Relaxed structures from a DFT study of an interstitial N2 molecule in amorphous InGaZnO4 (cooled at 3 K/ps)

They can include metastable forms and reference structures, such as a clean host or a free molecule. Learned potentials proposed many of the starting structures, and made any amorphous part.

A periodic cell (Ga24In24N2O96Zn24), relaxed in r2SCAN:
170
Lattice="12.8775 0 0 0 12.8775 0 0 0 12.8775" pbc="T T T"
N 12.534 3.613 0.315
O 5.36 4.423 0.375
O 5.415 1.503 0.477
O 8.42 8.88 0.5
O 10.688 10.782 0.48
O 10.016 1.12 0.626
O 11.138 7.239 0.651
O 1.254 10.167 0.74
Zn 11.779 0.574 0.933
N 11.78 3.283 1.04
Zn 9.167 12.205 0.964
In 3.361 4.764 1.066
O 5.953 8.481 1.057
Zn 10.302 8.955 1.129
In 3.438 11.2 1.119
Ga 7.699 7.245 1.196
O 9.512 4.717 1.329
Zn 12.423 10.766 1.339
In 2.234 8.25 1.443
O 0.704 1.271 1.524
O 5.568 11.603 1.473
In 8.88 2.567 1.739
O 3.6 6.702 1.722
Ga 6.104 0.493 1.829
In 7.05 10.181 1.773
O 1.565 4.221 1.973
Ga 10.514 6.107 1.956
O 7.871 0.675 2.226
Zn 6.152 4.68 2.19
O 9.256 7.414 2.499
O 8.763 11.031 2.527
O 6.726 6.461 2.567
O 0.777 7.506 2.647
O 3.603 9.403 2.625
O 11.857 12.318 2.646
Ga 1.022 2.65 2.739
O 7.174 3.252 2.764
O 11.608 9.475 2.765
O 2.608 12.023 2.782
In 5.03 7.76 2.887
Zn 0.702 5.619 3.004
Zn 0.877 12.694 2.993
O 4.318 4.248 3.095
O 11.645 5.435 3.197
O 5.226 1.035 3.363
Ga 4.253 2.513 3.646
O 9.875 2.624 3.698
In 10.524 10.96 3.724
O 2.454 2.088 3.781
Ga 12.875 8.647 3.8
O 6.687 9.07 3.76
Zn 8.142 12.664 3.89
O 12.503 2.722 3.953
Zn 11.212 1.164 4.157
Ga 10.934 4.119 4.285
In 8.476 7.965 4.285
In 2.986 10.721 4.302
In 7.914 3.336 4.641
Zn 3.546 5.322 4.625
O 1.112 9.895 4.634
O 6.588 11.781 4.623
O 1.67 5.561 4.686
O 9.881 12.669 4.741
O 9.264 4.925 4.836
O 4.703 6.951 4.822
O 0.764 0.166 4.906
O 9.469 9.647 5.013
Ga 6.206 10.135 5.239
Ga 2.308 1.138 5.393
In 5.634 0.515 5.485
O 4.42 2.268 5.541
O 12.511 7.89 5.467
O 7.634 1.476 5.58
O 6.326 4.51 5.586
O 4.391 9.935 5.634
O 3.489 12.564 5.564
Ga 1.013 6.715 5.881
Zn 12.836 2.74 6.03
O 11.767 4.315 5.954
Ga 6.038 6.293 5.994
O 7.743 7.118 5.998
O 11.38 1.336 6.322
O 11.83 10.679 6.264
Zn 3.93 8.191 6.417
Ga 0.539 9.454 6.454
Ga 5.067 3.591 6.633
O 3.827 4.92 6.621
Zn 8.881 5.476 6.572
Ga 10.037 10.29 6.646
In 9.354 0.909 6.677
O 2.048 8.079 6.668
In 12.679 12.598 6.685
O 1.521 2.01 6.819
O 6.937 9.928 6.925
O 1.477 11.049 7.236
O 5.42 7.362 7.39
O 0.67 5.848 7.503
In 3.469 11.8 7.534
O 9.473 11.862 7.519
O 5.619 12.655 7.498
Ga 11.824 5.145 7.572
Zn 7.718 8.317 7.669
O 9.588 8.992 7.836
O 10.242 6.018 7.886
Zn 2.526 5.053 8.003
O 7.624 5.083 8.04
O 9.066 2.539 8.099
O 5.822 2.781 8.054
Ga 6.228 11.023 8.228
O 0.057 8.867 8.329
O 0.208 0.221 8.753
O 3.285 0.533 8.841
Zn 1.755 1.709 8.847
Ga 7.442 3.371 8.845
O 11.937 3.785 8.827
Zn 1.274 7.411 8.754
O 4.525 10.451 8.775
In 0.555 10.945 9.134
Ga 8.891 6.119 9.238
O 3.068 6.644 9.195
In 5.319 1.094 9.272
Ga 10.241 3.289 9.339
O 2.302 3.676 9.336
In 5.231 6.744 9.331
O 7.456 7.395 9.438
In 11.001 8.845 9.369
Ga 9.286 11.439 9.351
O 7.43 11.624 9.429
O 11.435 10.949 9.462
O 8.921 4.451 10.107
O 7.105 2.07 10.234
O 5.304 4.821 10.231
O 0.6 6.237 10.329
In 11.879 0.789 10.411
O 10.008 7.238 10.437
O 9.431 9.966 10.545
O 1.919 10.44 10.522
O 9.948 12.732 10.482
Ga 3.69 3.906 10.579
In 0.344 4.129 10.586
Zn 3.829 10.918 10.587
O 0.726 2.063 10.884
O 10.535 2.352 10.853
O 5.103 12.444 10.877
O 4.412 2.27 10.995
Zn 2.571 6.581 11.137
In 8.249 8.412 11.241
O 12.272 9.036 11.295
O 6.476 9.559 11.265
Zn 6.821 11.459 11.307
O 4.761 7.216 11.401
In 8.757 1.256 11.522
O 11.402 4.947 11.542
Zn 11.002 10.962 11.491
In 11.976 6.937 11.663
O 2.681 4.728 11.916
Ga 1.14 9.47 11.865
Zn 5.932 5.721 11.965
Ga 4.35 0.753 12.087
In 9.388 4.684 12.148
O 12.499 12.594 12.128
Zn 6.212 2.882 12.167
Ga 5.178 8.778 12.269
Zn 1.238 0.875 12.432
O 7.769 6.378 12.38
O 1.689 7.771 12.363
O 3.797 9.946 12.363
O 7.818 12.504 12.482
O 8.117 3.009 12.619
O 2.873 12.819 12.691

A periodic cell (Ga24In24N2O96Zn24), relaxed in HSE06:
170
Lattice="12.8775 0 0 0 12.8775 0 0 0 12.8775" pbc="T T T"
N 12.558 3.647 0.318
O 5.356 4.433 0.392
O 5.407 1.482 0.488
O 8.414 8.863 0.5
O 10.684 10.766 0.474
O 10.01 1.131 0.63
O 11.122 7.214 0.645
O 1.249 10.151 0.731
Zn 11.773 0.577 0.936
N 11.809 3.31 1.034
Zn 9.144 12.223 0.955
In 3.362 4.774 1.088
O 5.944 8.49 1.054
Zn 10.3 8.937 1.111
In 3.439 11.2 1.111
Ga 7.693 7.24 1.192
O 9.511 4.701 1.314
Zn 12.419 10.747 1.332
O 0.702 1.29 1.532
In 2.228 8.245 1.453
O 5.568 11.594 1.489
In 8.877 2.563 1.735
Ga 6.095 0.48 1.841
O 3.583 6.698 1.755
In 7.04 10.17 1.767
O 1.576 4.229 1.999
Ga 10.495 6.094 1.958
O 7.861 0.678 2.226
Zn 6.144 4.675 2.21
O 6.702 6.468 2.542
O 9.237 7.392 2.513
O 8.742 11.032 2.506
O 3.599 9.395 2.612
O 11.87 12.299 2.62
Ga 1.028 2.658 2.749
O 0.767 7.525 2.651
O 7.196 3.261 2.771
O 11.6 9.474 2.773
O 2.601 11.994 2.775
In 5.026 7.761 2.879
Zn 0.692 5.635 3.019
Zn 0.883 12.709 2.989
O 4.314 4.232 3.107
O 11.63 5.425 3.193
O 5.231 1.036 3.373
Ga 4.25 2.504 3.662
O 9.883 2.619 3.682
In 10.502 10.971 3.671
O 2.455 2.076 3.792
Ga 12.872 8.661 3.812
O 6.699 9.078 3.753
Zn 8.137 12.679 3.897
O 12.508 2.719 3.957
Zn 11.207 1.165 4.166
Ga 10.936 4.109 4.288
In 8.488 8.011 4.284
In 2.983 10.708 4.291
In 7.92 3.324 4.642
Zn 3.544 5.328 4.633
O 1.121 9.894 4.647
O 6.593 11.79 4.646
O 1.672 5.598 4.692
O 9.888 12.653 4.728
O 4.719 6.95 4.813
O 0.754 0.156 4.907
O 9.27 4.879 4.862
O 9.506 9.662 5.005
Ga 6.199 10.138 5.228
Ga 2.295 1.116 5.39
In 5.636 0.516 5.491
O 4.447 2.266 5.544
O 12.52 7.904 5.476
O 7.653 1.471 5.578
O 6.341 4.517 5.597
O 4.392 9.915 5.587
O 3.486 12.558 5.573
Ga 1.015 6.732 5.897
Zn 12.828 2.726 6.027
O 11.778 4.314 5.952
Ga 6.054 6.303 5.98
O 7.753 7.134 5.977
O 11.376 1.316 6.319
O 11.863 10.688 6.318
Zn 3.936 8.19 6.409
Ga 0.555 9.459 6.469
Ga 5.075 3.598 6.631
O 3.812 4.897 6.618
Zn 8.881 5.49 6.572
Ga 10.071 10.306 6.639
In 9.36 0.904 6.678
O 2.052 8.087 6.676
In 12.692 12.603 6.695
O 1.508 1.977 6.817
O 6.907 9.919 6.921
O 1.49 11.059 7.26
O 5.409 7.329 7.39
O 0.662 5.856 7.51
In 3.458 11.842 7.549
O 9.489 11.869 7.518
O 5.615 12.673 7.498
Ga 11.819 5.15 7.56
Zn 7.744 8.334 7.665
O 9.608 9.018 7.832
O 10.244 6.023 7.885
Zn 2.531 5.056 8.018
O 7.641 5.073 8.044
O 9.081 2.535 8.084
O 5.825 2.79 8.053
Ga 6.213 11.034 8.21
O 0.06 8.866 8.343
O 0.198 0.208 8.759
O 3.299 0.564 8.848
Ga 7.456 3.355 8.823
O 11.924 3.796 8.818
Zn 1.259 7.399 8.775
O 4.509 10.483 8.758
Zn 1.753 1.716 8.854
In 0.553 10.935 9.134
Ga 8.888 6.111 9.234
O 3.058 6.644 9.209
In 5.33 1.112 9.272
Ga 10.236 3.29 9.336
In 5.221 6.741 9.33
Ga 9.281 11.432 9.342
O 2.304 3.683 9.357
O 7.468 7.397 9.426
In 11.003 8.855 9.373
O 7.429 11.605 9.404
O 11.45 10.939 9.494
O 8.926 4.447 10.106
O 7.13 2.048 10.195
O 5.289 4.838 10.234
In 11.878 0.776 10.409
O 0.589 6.212 10.369
O 10.006 7.244 10.423
O 9.424 9.956 10.53
O 1.898 10.449 10.535
O 9.946 12.714 10.483
Ga 3.694 3.906 10.595
In 0.311 4.119 10.567
Zn 3.814 10.929 10.578
O 10.527 2.321 10.821
O 0.708 2.073 10.876
O 5.101 12.459 10.86
O 4.442 2.282 11.01
Zn 2.561 6.557 11.149
In 8.245 8.41 11.231
O 12.279 8.98 11.29
O 6.499 9.566 11.28
Zn 6.816 11.471 11.281
O 4.794 7.239 11.382
In 8.752 1.255 11.501
O 11.367 4.924 11.527
Zn 10.961 10.985 11.49
In 11.919 6.909 11.643
O 2.719 4.73 11.946
Ga 1.132 9.45 11.862
Zn 5.918 5.729 11.97
Ga 4.356 0.752 12.08
In 9.364 4.674 12.146
O 12.491 12.617 12.132
Zn 6.198 2.882 12.22
Ga 5.185 8.794 12.261
Zn 1.234 0.875 12.436
O 7.769 6.373 12.379
O 1.762 7.794 12.366
O 3.831 9.986 12.352
O 7.82 12.514 12.456
O 8.111 2.996 12.609
O 2.88 12.833 12.696
